Relaxed structures: P41212 MgAs4(100) on I4/mmm Sr3Ti2O7(001)

1 cell of MgAs4(100) on 6 of Sr3Ti2O7(001), with [010] along [1-10]; the film is strained by +4.3% and +2.0% in the plane and −2.4% along its normal. The learned potential PET-MAD placed the film on the substrate, for up to three pairs of terminations. DFT then relaxed up to 6 Å on each side of the interface, with the rest of the substrate held and the rest of the film rigid, and the same atoms of each slab alone.

The interface (72 As, 18 Mg, 84 O, 36 Sr and 24 Ti atoms), relaxed in r2SCAN+rVV10:
234
Lattice="3.896 3.896 0 -11.6881 11.6881 0 0 0 57.6" pbc="T T F"
O -0.004 3.893 6.708
O 3.892 3.893 6.708
O -3.9 7.789 6.708
O -0.004 7.789 6.708
O -7.796 11.685 6.708
O -3.9 11.685 6.708
Sr -1.94 1.952 6.908
Sr -5.836 5.848 6.908
Sr -1.94 5.848 6.908
Sr -9.732 9.744 6.908
Sr -5.836 9.744 6.908
Sr -9.732 13.64 6.908
Ti -3.891 3.898 8.617
Ti 0.005 3.898 8.617
Ti -7.787 7.794 8.617
Ti -3.891 7.794 8.617
Ti -11.683 11.69 8.617
Ti -7.787 11.69 8.617
O -0.001 1.946 8.657
O -1.949 3.894 8.656
O 1.947 3.894 8.656
O -3.897 5.842 8.657
O -0.001 5.842 8.657
O -5.845 7.79 8.656
O -1.949 7.79 8.656
O -7.793 9.738 8.657
O -3.897 9.738 8.657
O -9.741 11.686 8.656
O -5.845 11.686 8.656
O -7.793 13.634 8.657
Sr -1.943 1.949 10.639
O -0.002 3.894 10.624
O 3.894 3.894 10.624
Sr -5.839 5.845 10.639
Sr -1.943 5.845 10.639
O -3.898 7.79 10.624
O -0.002 7.79 10.624
Sr -9.735 9.741 10.639
Sr -5.839 9.741 10.639
O -7.794 11.686 10.624
O -3.898 11.686 10.624
Sr -9.735 13.637 10.639
Ti 0 0 12.594
O 0 1.948 12.564
Ti -3.896 3.896 12.594
O -1.948 3.896 12.564
Ti 0 3.896 12.594
O 1.948 3.896 12.564
O -3.896 5.844 12.564
O 0 5.844 12.564
Ti -7.792 7.792 12.594
O -5.844 7.792 12.564
Ti -3.896 7.792 12.594
O -1.948 7.792 12.564
O -7.792 9.74 12.564
O -3.896 9.74 12.564
O -9.74 11.688 12.564
Ti -7.792 11.688 12.594
O -5.844 11.688 12.564
O -7.792 13.636 12.564
Sr -1.948 1.948 14.362
Sr 1.948 1.948 14.362
Sr -5.844 5.844 14.362
Sr -1.948 5.844 14.362
Sr -9.74 9.74 14.362
Sr -5.844 9.74 14.362
O 0 0 14.55
O -3.896 3.896 14.55
O 0 3.896 14.55
O -7.792 7.792 14.55
O -3.896 7.792 14.55
O -7.792 11.688 14.55
O -1.948 1.948 16.837
O 1.948 1.948 16.837
O -5.844 5.844 16.837
O -1.948 5.844 16.837
O -9.74 9.74 16.837
O -5.844 9.74 16.837
Sr 0 0 17.025
Sr -3.896 3.896 17.025
Sr 0 3.896 17.025
Sr -7.792 7.792 17.025
Sr -3.896 7.792 17.025
Sr -7.792 11.688 17.025
Ti -1.948 1.948 18.794
O 0 1.948 18.823
Ti 1.948 1.948 18.794
O -1.948 3.896 18.823
O 1.948 3.896 18.823
Ti -5.844 5.844 18.794
O -3.896 5.844 18.823
Ti -1.948 5.844 18.794
O 0 5.844 18.823
O -5.844 7.792 18.823
O -1.948 7.792 18.823
Ti -9.74 9.74 18.794
O -7.792 9.74 18.823
Ti -5.844 9.74 18.794
O -3.896 9.74 18.823
O -9.74 11.688 18.823
O -5.844 11.688 18.823
O -7.792 13.636 18.823
Sr -3.937 11.709 20.746
O -1.926 1.936 20.761
O 1.938 1.943 20.77
Sr 0.005 3.879 20.768
Sr 3.882 3.901 20.762
O -5.786 5.827 20.794
O -1.994 5.864 20.77
Sr -3.889 7.769 20.757
Sr 0.03 7.753 20.768
O -9.729 9.745 20.765
O -5.859 9.709 20.752
Sr -7.821 11.7 20.768
O -3.884 9.721 22.628
O -1.962 3.885 22.71
O 0.006 5.829 22.67
O -5.852 7.761 22.745
Ti -5.873 9.723 22.729
Ti -1.967 9.719 22.685
O -9.747 11.676 22.741
O -5.871 11.676 22.683
O -7.801 13.628 22.72
O -0.004 1.944 22.759
Ti 1.932 1.937 22.796
O 1.952 3.887 22.752
Ti -1.937 5.812 22.797
Ti 1.943 5.824 22.782
O -1.949 7.797 22.781
O -7.796 9.723 22.752
Ti -5.887 13.639 22.768
O -3.92 5.834 22.855
Sr -3.998 11.654 24.4
Sr 0.014 7.737 24.538
Sr -3.901 7.803 24.485
Sr -0.004 3.888 24.551
O -5.693 9.759 24.609
Sr -7.804 11.663 24.564
Sr -7.805 15.555 24.553
O -1.808 5.793 24.654
O 1.907 5.854 24.681
O -9.721 13.613 24.684
O -5.882 13.613 24.675
O -2.148 9.736 24.819
Mg -6.018 6.149 26.692
As -6.638 9.003 26.986
As -3.579 5.787 27.531
As -4.476 9.291 28.047
As -6.274 12.56 28.017
Mg 0.055 7.434 29.03
As -7.997 9.221 28.977
As -8.138 13.564 28.999
As 0.41 4.68 29.345
As -4.262 7.199 29.375
As 0.176 0.207 29.899
As -4.811 10.93 29.864
As -2.179 7.922 30.39
As -1.653 4.195 30.569
Mg -7.417 11.367 30.76
As 1.944 4.31 31.216
Mg -6.317 6.51 31.386
As -9.915 11.7 31.747
As -1.943 6.182 32.047
As -6.637 9.101 32.175
As -1.486 2.542 32.363
As -6.394 13.366 32.66
As -4.179 5.694 32.829
As -4.463 9.47 33.228
Mg 1.066 2.159 33.347
Mg 0.086 7.037 33.898
As -8.193 9.302 34.027
As -8.087 13.498 34.423
As -4.298 7.38 34.598
As 0.403 4.426 34.797
As -4.701 11.028 35.09
As -11.531 11.824 35.296
As -2.061 7.811 35.465
As -1.774 4.039 35.858
Mg -7.304 11.345 35.982
Mg -6.326 6.468 36.539
As 1.954 4.204 36.666
As -9.839 11.691 37.062
As -1.944 6.127 37.234
As -6.639 9.074 37.436
As -1.537 2.482 37.723
As -6.394 13.366 37.932
As -4.179 5.694 38.101
As -4.463 9.47 38.5
Mg 1.066 2.159 38.619
Mg 0.086 7.037 39.171
As -8.193 9.302 39.3
As -8.087 13.498 39.696
As -4.298 7.38 39.871
As 0.403 4.426 40.07
As -4.701 11.028 40.362
As -11.531 11.824 40.569
As -2.061 7.811 40.738
As -1.774 4.039 41.13
Mg -7.304 11.345 41.254
Mg -6.326 6.468 41.811
As 1.954 4.204 41.938
As -9.839 11.691 42.334
As -1.944 6.127 42.507
As -6.639 9.074 42.708
As -1.537 2.482 42.995
As -6.394 13.366 43.205
As -4.179 5.694 43.374
As -4.463 9.47 43.772
Mg 1.066 2.159 43.891
Mg 0.086 7.037 44.443
As -8.193 9.302 44.572
As -8.087 13.498 44.968
As -4.298 7.38 45.143
As 0.403 4.426 45.342
As -4.697 11.033 45.612
As 0.141 0.147 45.719
As -2.067 7.783 46.054
As -1.748 3.987 46.459
Mg -7.276 11.353 46.514
Mg -6.402 6.464 47.102
As 2.027 4.286 47.159
As -9.835 11.614 47.389
As -1.911 6.082 47.832
As -6.768 9.075 47.972
As -1.446 2.465 48.34
As -6.671 13.447 48.458
Mg 1.295 2.131 48.688
As -4.215 6.016 48.694
As -4.657 9.643 49.083
As -8.434 9.314 49.741
As -3.588 7.783 50.072
As -8.234 13.956 50.252
Mg -7.423 11.583 50.724
As -4.816 11.154 50.993

The strained slab of P41212 MgAs4(100) alone (72 As and 18 Mg atoms), relaxed in r2SCAN+rVV10:
90
Lattice="3.896 3.896 0 -11.6881 11.6881 0 0 0 38.4" pbc="T T F"
As -6.696 8.781 7.086
Mg -2.314 10.061 7.325
As -3.778 5.523 7.759
As -4.592 9.077 8.302
As -6.46 12.345 8.359
As -8.084 9.076 9.061
Mg 0.061 7.227 9.312
As -8.21 13.448 9.393
As -4.275 6.986 9.63
As 0.43 4.482 9.664
As -4.757 10.783 10.084
As -11.52 11.77 10.219
As -2.183 7.733 10.627
As -1.647 4.026 10.86
Mg -7.37 11.177 11.04
As 1.945 4.165 11.551
Mg -6.308 6.331 11.634
As -9.886 11.547 12.026
As -1.953 6.026 12.316
As -6.646 8.919 12.438
As -1.492 2.399 12.674
As -6.4 13.216 12.928
As -4.185 5.543 13.097
As -4.468 9.32 13.496
Mg 1.06 2.008 13.615
Mg 0.08 6.887 14.166
As -8.199 9.151 14.296
As -8.092 13.348 14.691
As -4.304 7.23 14.866
As 0.397 4.276 15.066
As -4.707 10.878 15.358
As -11.537 11.674 15.564
As -2.067 7.661 15.733
As -1.78 3.888 16.126
Mg -7.31 11.195 16.25
Mg -2.436 10.214 16.807
As 1.949 4.054 16.934
As -9.845 11.541 17.33
As -1.95 5.976 17.502
As -6.645 8.924 17.704
As -1.543 2.331 17.991
As -6.4 13.216 18.201
As -4.185 5.543 18.369
As -4.468 9.32 18.768
Mg 1.06 2.008 18.887
Mg 0.08 6.887 19.439
As -8.199 9.151 19.568
As -8.092 13.348 19.964
As -4.304 7.23 20.139
As 0.397 4.276 20.338
As -4.707 10.878 20.63
As -11.537 11.674 20.837
As -2.067 7.661 21.006
As -1.78 3.888 21.398
Mg -7.31 11.195 21.522
Mg -2.436 10.214 22.079
As 1.949 4.054 22.206
As -9.845 11.541 22.602
As -1.95 5.976 22.775
As -6.645 8.924 22.976
As -1.543 2.331 23.263
As -6.4 13.216 23.473
As -4.185 5.543 23.642
As -4.468 9.32 24.041
Mg 1.06 2.008 24.16
Mg 0.08 6.887 24.711
As -8.199 9.151 24.84
As -8.092 13.348 25.236
As -4.304 7.23 25.411
As 0.397 4.276 25.61
As -4.703 10.882 25.88
As -11.553 11.684 25.987
As -2.073 7.632 26.322
As -1.754 3.837 26.727
Mg -7.282 11.202 26.782
As 2.021 4.135 27.427
Mg -2.512 10.21 27.37
As -9.84 11.464 27.657
As -1.917 5.931 28.1
As -6.774 8.924 28.24
As -1.452 2.314 28.608
As -6.677 13.297 28.726
Mg 1.289 1.981 28.957
As -4.221 5.866 28.962
As -4.663 9.493 29.351
As -8.44 9.164 30.009
As -3.594 7.633 30.34
As -8.24 13.805 30.52
Mg -7.428 11.433 30.992
As -4.822 11.003 31.261

The interface (72 As, 18 Mg, 84 O, 36 Sr and 24 Ti atoms), relaxed in r2SCAN+rVV10:
234
Lattice="3.896 3.896 0 -11.6881 11.6881 0 0 0 60.48" pbc="T T F"
O -0.004 3.893 7.644
O 3.892 3.893 7.644
O -3.9 7.789 7.644
O -0.004 7.789 7.644
O -7.796 11.685 7.644
O -3.9 11.685 7.644
Sr -1.94 1.952 7.844
Sr -5.836 5.848 7.844
Sr -1.94 5.848 7.844
Sr -9.732 9.744 7.844
Sr -5.836 9.744 7.844
Sr -9.732 13.64 7.844
O -0.001 1.946 9.593
Ti -3.891 3.898 9.553
O -1.949 3.894 9.593
Ti 0.005 3.898 9.553
O 1.947 3.894 9.593
O -3.897 5.842 9.593
O -0.001 5.842 9.593
Ti -7.787 7.794 9.553
O -5.845 7.79 9.593
Ti -3.891 7.794 9.553
O -1.949 7.79 9.593
O -7.793 9.738 9.593
O -3.897 9.738 9.593
Ti -11.683 11.69 9.553
O -9.741 11.686 9.593
Ti -7.787 11.69 9.553
O -5.845 11.686 9.593
O -7.793 13.634 9.593
Sr -1.943 1.949 11.575
O -0.002 3.894 11.56
O 3.894 3.894 11.56
Sr -5.839 5.845 11.575
Sr -1.943 5.845 11.575
O -3.898 7.79 11.56
O -0.002 7.79 11.56
Sr -9.735 9.741 11.575
Sr -5.839 9.741 11.575
O -7.794 11.686 11.56
O -3.898 11.686 11.56
Sr -9.735 13.637 11.575
Ti 0 0 13.53
O 0 1.948 13.5
Ti -3.896 3.896 13.53
O -1.948 3.896 13.5
Ti 0 3.896 13.53
O 1.948 3.896 13.5
O -3.896 5.844 13.5
O 0 5.844 13.5
Ti -7.792 7.792 13.53
O -5.844 7.792 13.5
Ti -3.896 7.792 13.53
O -1.948 7.792 13.5
O -7.792 9.74 13.5
O -3.896 9.74 13.5
O -9.74 11.688 13.5
Ti -7.792 11.688 13.53
O -5.844 11.688 13.5
O -7.792 13.636 13.5
Sr -1.948 1.948 15.298
Sr 1.948 1.948 15.298
Sr -5.844 5.844 15.298
Sr -1.948 5.844 15.298
Sr -9.74 9.74 15.298
Sr -5.844 9.74 15.298
O 0 0 15.486
O -3.896 3.896 15.486
O 0 3.896 15.486
O -7.792 7.792 15.486
O -3.896 7.792 15.486
O -7.792 11.688 15.486
O -1.948 1.948 17.773
O 1.948 1.948 17.773
O -5.844 5.844 17.773
O -1.948 5.844 17.773
O -9.74 9.74 17.773
O -5.844 9.74 17.773
Sr 0 0 17.961
Sr -3.896 3.896 17.961
Sr 0 3.896 17.961
Sr -7.792 7.792 17.961
Sr -3.896 7.792 17.961
Sr -7.792 11.688 17.961
Ti -1.948 1.948 19.73
Ti 1.948 1.948 19.73
Ti -5.844 5.844 19.73
Ti -1.948 5.844 19.73
Ti -9.74 9.74 19.73
Ti -5.844 9.74 19.73
O 0 1.948 19.759
O -1.948 3.896 19.759
O 1.948 3.896 19.759
O -3.896 5.844 19.759
O 0 5.844 19.759
O -5.844 7.792 19.759
O -1.948 7.792 19.759
O -7.792 9.74 19.759
O -3.896 9.74 19.759
O -9.74 11.688 19.759
O -5.844 11.688 19.759
O -7.792 13.636 19.759
O 1.956 1.976 21.69
Sr -3.922 3.921 21.7
Sr 0.009 3.898 21.698
O -1.889 5.817 21.704
O 1.904 5.846 21.744
Sr -7.787 7.79 21.688
Sr -3.902 7.805 21.697
O -5.835 9.741 21.702
O -1.978 9.74 21.689
Sr -11.649 11.656 21.695
Sr -7.776 11.681 21.697
O -5.847 13.628 21.694
O 0.004 1.923 23.608
Ti -1.915 1.955 23.638
O -3.906 5.808 23.568
O -1.974 7.79 23.647
O -9.687 11.684 23.628
O -1.897 3.876 23.711
O 1.93 3.917 23.709
Ti -5.839 5.857 23.697
Ti -1.956 5.858 23.725
O -5.805 7.793 23.665
Ti -9.714 9.731 23.705
O -7.785 9.694 23.651
Ti -5.837 9.746 23.716
O -3.894 9.776 23.68
O -5.88 11.686 23.669
Ti -9.715 13.63 23.706
O -7.783 13.671 23.664
O 0.03 5.878 23.82
Sr 0.034 3.887 25.433
Sr -7.781 7.803 25.445
Sr -3.895 7.793 25.448
Sr -11.613 11.668 25.415
Sr -3.923 3.964 25.454
Sr -7.788 11.697 25.477
O -5.808 5.841 25.601
O -2.153 5.85 25.568
O -9.71 9.744 25.601
O -5.86 9.741 25.616
O -9.783 13.586 25.574
O -1.705 1.941 25.784
Mg -1.719 1.835 27.68
As -0.336 6.178 28.286
As 3.159 3.291 28.565
As -0.484 3.943 29.054
As -10.222 11.56 29.542
Mg -0.728 7.886 30.239
As 1.621 3.618 30.386
As -2.068 3.781 30.895
As -5.281 6.457 31.075
As -6.24 13.671 31.256
As 1.278 1.411 31.424
As -7.861 9.677 31.585
As -1.703 5.968 31.821
As -3.587 9.894 32.069
Mg -1.297 1.614 32.34
Mg -8.222 12.368 32.904
As -3.842 6.182 33.036
As 0.046 5.867 33.485
As -7.69 8.076 33.471
As 3.227 3.258 33.779
As -3.375 8.39 34.009
As -0.438 3.64 34.264
As -6.014 11.552 34.433
As -10.194 11.432 34.832
Mg -0.77 8.017 34.95
Mg -5.645 8.999 35.502
As 1.659 3.472 35.631
As -2.13 3.772 36.027
As -6.134 13.239 36.202
As -5.329 6.389 36.401
As 1.256 1.302 36.694
As -1.678 5.994 36.901
As -7.793 9.773 37.069
As -3.61 9.897 37.462
Mg -1.347 1.619 37.586
Mg -8.162 12.326 38.143
As -3.777 6.166 38.27
As 0.014 5.861 38.666
As -7.675 8.088 38.838
As 3.214 3.244 39.04
As -3.373 8.34 39.327
As -0.438 3.64 39.536
As -6.014 11.552 39.705
As -10.194 11.432 40.104
Mg -0.77 8.017 40.223
Mg -5.645 8.999 40.775
As 1.659 3.472 40.904
As -2.13 3.772 41.3
As -6.134 13.239 41.475
As -5.329 6.389 41.674
As 1.256 1.302 41.966
As -1.678 5.994 42.173
As -7.793 9.773 42.342
As -3.61 9.897 42.734
Mg -1.347 1.619 42.858
Mg -8.162 12.326 43.415
As -3.777 6.166 43.542
As 0.014 5.861 43.938
As -7.675 8.088 44.111
As 3.214 3.244 44.312
As -3.373 8.34 44.599
As -0.438 3.64 44.809
As -6.014 11.552 44.978
As -10.194 11.432 45.377
Mg -0.77 8.017 45.495
Mg -5.645 8.999 46.047
As 1.659 3.472 46.176
As -2.13 3.772 46.572
As -6.134 13.239 46.747
As -5.329 6.389 46.946
As 1.267 1.316 47.221
As -1.664 5.979 47.507
As -7.799 9.815 47.521
As -3.631 9.836 47.951
Mg -1.296 1.596 48.133
Mg -8.165 12.371 48.667
As -3.805 6.178 48.874
As 0.014 5.662 49.244
As -7.704 8.059 49.188
As -8.377 14.926 49.567
As -0.272 3.455 49.93
As -3.436 8.372 49.891
As -5.98 11.622 50.127
As -10.089 11.414 50.561
Mg -5.88 9.098 50.868
As 1.683 3.409 51.39
As -5.787 13.25 51.932
As -10.361 12.919 52.449
Mg -7.937 11.974 52.831
As -7.52 9.427 52.93

The strained slab of P41212 MgAs4(100) alone (72 As and 18 Mg atoms), relaxed in r2SCAN+rVV10:
90
Lattice="3.896 3.896 0 -11.6881 11.6881 0 0 0 38.4" pbc="T T F"
As -0.25 6.118 6.692
Mg -1.593 1.837 6.825
As 3.261 3.304 7.256
As -0.327 3.974 7.737
As -10.127 11.552 8.279
Mg -0.554 7.822 8.737
As 1.741 3.609 9.11
As -1.93 3.823 9.57
As -5.169 6.393 9.748
As -6.145 13.616 9.931
As 1.361 1.415 10.15
As -7.783 9.699 10.318
As -1.589 6.009 10.485
As -3.475 9.874 10.752
Mg -1.219 1.646 11.038
Mg -8.132 12.393 11.621
As -3.728 6.172 11.707
As 0.138 5.877 12.175
As -7.59 8.061 12.165
As -8.361 14.971 12.472
As -3.286 8.381 12.703
As -0.34 3.646 12.96
As -5.916 11.557 13.129
As -10.096 11.438 13.528
Mg -0.671 8.022 13.647
Mg -5.547 9.005 14.198
As 1.758 3.477 14.328
As -2.032 3.778 14.723
As -6.036 13.244 14.898
As -5.23 6.394 15.098
As -10.334 12.996 15.39
As -1.58 6 15.597
As -7.695 9.779 15.765
As -3.512 9.902 16.158
Mg -1.249 1.625 16.282
Mg -8.063 12.332 16.839
As -3.679 6.172 16.966
As 0.112 5.867 17.362
As -7.577 8.094 17.534
As -8.376 14.938 17.736
As -3.275 8.345 18.023
As -0.34 3.646 18.233
As -5.916 11.557 18.401
As -10.096 11.438 18.8
Mg -0.671 8.022 18.919
Mg -5.547 9.005 19.471
As 1.758 3.477 19.6
As -2.032 3.778 19.996
As -6.036 13.244 20.171
As -5.23 6.394 20.37
As -10.334 12.996 20.662
As -1.58 6 20.869
As -7.695 9.779 21.038
As -3.512 9.902 21.43
Mg -1.249 1.625 21.554
Mg -8.063 12.332 22.111
As -3.679 6.172 22.238
As 0.112 5.867 22.634
As -7.577 8.094 22.807
As -8.376 14.938 23.008
As -3.275 8.345 23.295
As -0.34 3.646 23.505
As -5.916 11.557 23.674
As -10.096 11.438 24.073
Mg -0.671 8.022 24.191
Mg -5.547 9.005 24.743
As 1.758 3.477 24.872
As -2.032 3.778 25.268
As -6.036 13.244 25.443
As -5.23 6.394 25.642
As -10.322 13.01 25.918
As -1.566 5.985 26.203
As -7.701 9.821 26.217
As -3.533 9.842 26.647
Mg -1.198 1.602 26.829
Mg -8.067 12.377 27.363
As -3.707 6.184 27.57
As 0.112 5.668 27.941
As -7.606 8.064 27.884
As -8.279 14.931 28.263
As -0.174 3.461 28.626
As -3.338 8.377 28.587
As -5.882 11.627 28.823
As -9.991 11.419 29.257
Mg -5.782 9.104 29.564
As 1.781 3.415 30.086
As -5.688 13.256 30.628
As -10.262 12.925 31.145
Mg -7.838 11.98 31.527
As -7.422 9.433 31.627
